Relaxed surfaces of Cs2AlO3 (C2/m)

Miller indices refer to the conventional cell with roughly a = 8.9 Å, b = 5.8 Å, c = 9.7 Å, beta = 95.4°. A slab's termination, or an adsorbate's site, needn't be the most stable one. Unless it was free, the lattice is the bulk crystal's, which may come from another functional.

A (001) slab (4 Al, 8 Cs and 12 O atoms), relaxed in r2SCAN with the first 11 atoms held:
24
Lattice="5.3056 0 0 2.0334 4.9005 0 0 0 34.407" pbc="T T F"
O 6.366 4.251 12.901
Al 0.083 0.055 14.166
O 5.36 1.807 14.182
Al 5.331 3.56 14.198
O 3.724 4.258 14.182
O 6.386 4.264 15.464
Cs 2.653 1.772 16.184
Cs 7.283 4.863 18.223
O 2.638 0.868 19.199
O 1.813 2.104 19.199
Cs 4.507 3.009 20.174
Cs 1.022 0.683 8.084
O 3.578 1.491 9.18
O 2.748 2.734 9.18
Cs 5.477 3.657 10.139
Cs 2.763 1.845 12.183
Cs 1.794 1.198 22.197
O 5.398 3.605 22.934
O 4.384 1.159 24.215
Al 4.363 2.914 24.231
O 2.751 3.605 24.215
Al 6.448 4.306 24.215
O 5.409 3.612 25.499
Cs 1.73 1.155 26.158
